Relaxed surfaces of Ge3Si3N7As (P31c)

Miller indices refer to the conventional cell with roughly a = 8.2 Å, c = 5.8 Å. A slab's termination, or an adsorbate's site, needn't be the most stable one. Unless it was free, the lattice is the bulk crystal's, which may come from another functional.

A (10-10) slab (8 As, 24 Ge, 56 N and 24 Si atoms), relaxed in r2SCAN:
112
Lattice="8.1627 0 0 0 11.54 0 0 0 28.0798" pbc="T T F"
Ge 4.901 4.294 6.893
Ge 4.901 10.063 6.893
As 1.466 0.116 7.684
Ge 6.512 1.445 7.706
As 1.466 5.887 7.684
Ge 6.512 7.214 7.705
N 5.195 0.169 7.905
N 5.195 5.939 7.906
N 5.574 3.055 8.148
N 5.575 8.826 8.148
N 2.899 4.604 8.295
N 2.9 10.374 8.296
N 2.637 1.451 8.488
N 2.637 7.221 8.488
Si 3.82 0.244 8.875
Si 3.82 6.014 8.875
Si 2.665 3.075 9.199
Si 2.665 8.845 9.199
Si 5.663 3.21 9.835
N 1.052 3.258 9.775
Ge 0.248 4.933 9.753
N 1.052 9.028 9.775
Si 5.663 8.98 9.835
Ge 0.248 10.703 9.753
N 6.574 1.721 10.284
N 6.598 4.63 10.336
N 6.573 7.491 10.284
N 6.598 10.4 10.336
N 3.992 3.149 10.447
N 3.992 8.919 10.447
N 4.107 0.259 10.584
N 4.106 6.029 10.584
N 1.083 0.38 10.936
Ge 0.212 2.015 10.859
N 1.083 6.15 10.936
Ge 0.211 7.785 10.859
Si 5.81 0.279 10.987
Si 5.809 6.049 10.987
Si 2.69 0.292 11.647
Si 2.689 6.062 11.647
Si 3.642 3.176 12.181
Si 3.642 8.946 12.18
N 2.785 1.725 12.628
N 2.735 4.61 12.602
N 2.785 7.495 12.628
N 2.735 10.38 12.601
N 6.079 0.378 12.695
N 6.078 6.148 12.695
As 8.129 3.33 12.775
As 8.129 9.1 12.775
N 5.026 3.271 13.23
N 5.026 9.041 13.23
Ge 6.364 2.002 13.52
Ge 6.364 7.772 13.52
Ge 1.474 2.001 13.977
Ge 5.555 4.886 13.967
Ge 1.474 7.771 13.977
Ge 5.555 10.656 13.966
Ge 2.283 4.887 14.424
Ge 2.283 10.657 14.423
N 0.945 0.386 14.713
N 0.945 6.156 14.713
As 4.048 0.445 15.169
N 1.998 3.263 15.248
As 4.048 6.215 15.169
N 1.997 9.033 15.247
N 6.816 1.724 15.342
N 6.867 4.609 15.315
N 6.816 7.494 15.342
N 6.867 10.379 15.315
Si 7.723 0.29 15.763
Si 7.723 6.061 15.763
Si 6.771 3.177 16.296
Si 6.771 8.947 16.296
Si 1.729 3.164 16.956
N 5.165 3.265 17.007
Si 1.729 8.934 16.956
N 5.164 9.035 17.007
Ge 4.293 4.9 17.084
Ge 4.293 10.669 17.084
N 0.025 3.143 17.359
N 0.025 8.913 17.359
N 8.073 0.263 17.495
N 8.073 6.034 17.496
N 2.517 1.745 17.607
N 2.517 7.515 17.607
N 2.492 4.606 17.66
N 2.492 10.376 17.658
Si 1.582 0.324 18.108
Si 1.581 6.095 18.108
N 5.134 0.372 18.169
Ge 4.33 2.047 18.19
N 5.134 6.143 18.169
Ge 4.33 7.817 18.19
Si 6.747 0.189 18.744
Si 6.747 5.959 18.744
Si 7.902 3.129 19.068
Si 7.902 8.899 19.068
N 6.718 4.336 19.455
N 6.719 10.106 19.455
N 6.982 1.719 19.648
N 6.982 7.489 19.648
N 1.493 0.17 19.795
N 1.493 5.94 19.795
N 1.114 3.054 20.037
N 1.114 8.824 20.037
Ge 2.432 4.329 20.235
Ge 2.43 10.1 20.24
As 5.547 3.001 20.258
As 5.548 8.771 20.259
Ge 0.818 1.408 21.05
Ge 0.818 7.178 21.05

A (10-10) slab (12 As, 36 Ge, 84 N and 36 Si atoms), relaxed in r2SCAN with the first 68 atoms held:
168
Lattice="8.1627 0 0 0 11.54 0 0 0 35.1489" pbc="T T F"
N 5.071 3.17 13.342
N 5.071 8.94 13.342
Ge 6.393 1.894 13.612
Ge 6.393 7.664 13.612
Ge 1.535 1.894 14.019
Ge 1.535 7.664 14.019
Ge 5.616 4.779 14.061
Ge 5.616 10.549 14.061
Ge 2.312 4.779 14.468
Ge 2.312 10.549 14.468
N 0.99 0.285 14.738
N 0.99 6.055 14.738
As 4.081 0.324 15.218
As 4.081 6.094 15.218
N 1.961 3.17 15.299
N 1.961 8.94 15.299
N 6.898 1.641 15.432
N 6.94 4.526 15.409
N 6.898 7.411 15.432
N 6.94 10.296 15.409
Si 7.804 0.207 15.833
Si 7.804 5.977 15.833
Si 6.834 3.092 16.393
Si 6.834 8.862 16.393
Si 1.688 3.092 17.014
N 5.211 3.17 17.014
Si 1.688 8.862 17.014
N 5.211 8.94 17.014
Ge 4.316 4.779 17.126
Ge 4.316 10.549 17.126
N 0 0.201 17.574
N 2.487 1.641 17.551
N 0 3.086 17.574
N 2.487 4.526 17.598
N 0 5.971 17.574
N 2.487 7.411 17.551
N 0 8.856 17.574
N 2.487 10.296 17.598
Ge 4.316 1.894 18.023
Ge 4.316 7.664 18.023
Si 1.688 0.207 18.135
N 5.211 0.285 18.135
Si 1.688 5.977 18.135
N 5.211 6.055 18.135
Si 6.834 0.207 18.756
Si 6.834 5.977 18.756
Si 7.804 3.092 19.316
Si 7.804 8.862 19.316
N 6.94 1.641 19.74
N 6.898 4.526 19.716
N 6.94 7.411 19.74
N 6.898 10.296 19.716
N 1.961 0.285 19.85
N 1.961 6.055 19.85
As 4.081 3.209 19.931
As 4.081 8.979 19.931
N 0.99 3.17 20.411
N 0.99 8.94 20.411
Ge 2.312 1.894 20.681
Ge 2.312 7.664 20.681
Ge 5.616 1.894 21.088
Ge 1.535 4.779 21.13
Ge 5.616 7.664 21.088
Ge 1.535 10.549 21.13
Ge 6.393 4.779 21.537
Ge 6.393 10.549 21.537
N 5.071 0.285 21.807
N 5.071 6.055 21.807
Ge 4.965 4.186 6.959
Ge 4.964 9.956 6.958
As 1.526 0.011 7.757
Ge 6.579 1.335 7.786
As 1.526 5.781 7.757
Ge 6.579 7.105 7.784
N 5.256 0.062 7.969
N 5.256 5.832 7.97
N 5.64 2.951 8.215
N 5.641 8.721 8.215
N 2.961 4.498 8.367
N 2.961 10.268 8.367
N 2.699 1.346 8.559
N 2.699 7.116 8.559
Si 3.884 0.138 8.94
Si 3.883 5.908 8.941
Si 2.727 2.969 9.271
Si 2.727 8.739 9.272
N 1.113 3.152 9.846
Ge 0.309 4.826 9.825
N 1.113 8.922 9.846
Ge 0.308 10.596 9.825
Si 5.725 3.105 9.902
Si 5.725 8.875 9.902
N 6.63 1.61 10.347
N 6.63 7.38 10.347
N 6.657 4.525 10.408
N 6.657 10.295 10.408
N 4.059 3.045 10.52
N 4.059 8.815 10.52
N 4.168 0.154 10.649
N 4.168 5.924 10.65
Ge 0.266 1.908 10.925
Ge 0.265 7.678 10.925
N 1.142 0.276 11.004
N 1.142 6.046 11.004
Si 5.868 0.173 11.063
Si 5.868 5.943 11.063
Si 2.751 0.188 11.706
Si 2.75 5.958 11.706
Si 3.707 3.076 12.251
Si 3.707 8.846 12.251
N 2.853 1.622 12.687
N 2.79 4.503 12.657
N 2.852 7.392 12.687
N 2.79 10.273 12.656
N 6.124 0.27 12.776
As 0.001 3.209 12.837
N 6.123 6.04 12.776
As 0.001 8.979 12.836
As 0.002 0.324 22.313
As 0.002 6.094 22.313
N 6.124 3.155 22.372
N 6.124 8.925 22.372
N 2.79 1.617 22.492
N 2.853 4.506 22.462
N 2.79 7.387 22.492
N 2.853 10.276 22.462
Si 3.707 0.19 22.897
Si 3.707 5.96 22.898
Si 2.751 3.072 23.443
Si 2.751 8.842 23.443
Si 5.869 3.057 24.086
N 1.142 3.161 24.145
Si 5.869 8.828 24.086
N 1.142 8.931 24.145
Ge 0.266 4.793 24.225
Ge 0.266 10.562 24.224
N 4.168 3.038 24.499
N 4.168 8.808 24.499
N 4.059 0.159 24.629
N 4.059 5.93 24.629
N 6.658 1.64 24.741
N 6.658 7.41 24.74
N 6.63 4.495 24.802
N 6.63 10.265 24.801
Si 5.725 0.22 25.247
Si 5.725 5.99 25.247
N 1.114 0.266 25.303
Ge 0.309 1.94 25.324
N 1.114 6.036 25.303
Ge 0.309 7.711 25.324
Si 2.728 0.084 25.877
Si 2.727 5.854 25.878
Si 3.884 3.023 26.208
Si 3.884 8.793 26.208
N 2.699 4.231 26.589
N 2.7 10.001 26.59
N 2.962 1.613 26.782
N 2.962 7.383 26.782
N 5.64 0.065 26.934
N 5.641 5.836 26.934
N 5.256 2.947 27.179
N 5.256 8.717 27.179
As 1.526 2.896 27.392
Ge 6.58 4.22 27.361
As 1.526 8.666 27.392
Ge 6.578 9.99 27.366
Ge 4.963 1.301 28.19
Ge 4.963 7.07 28.19
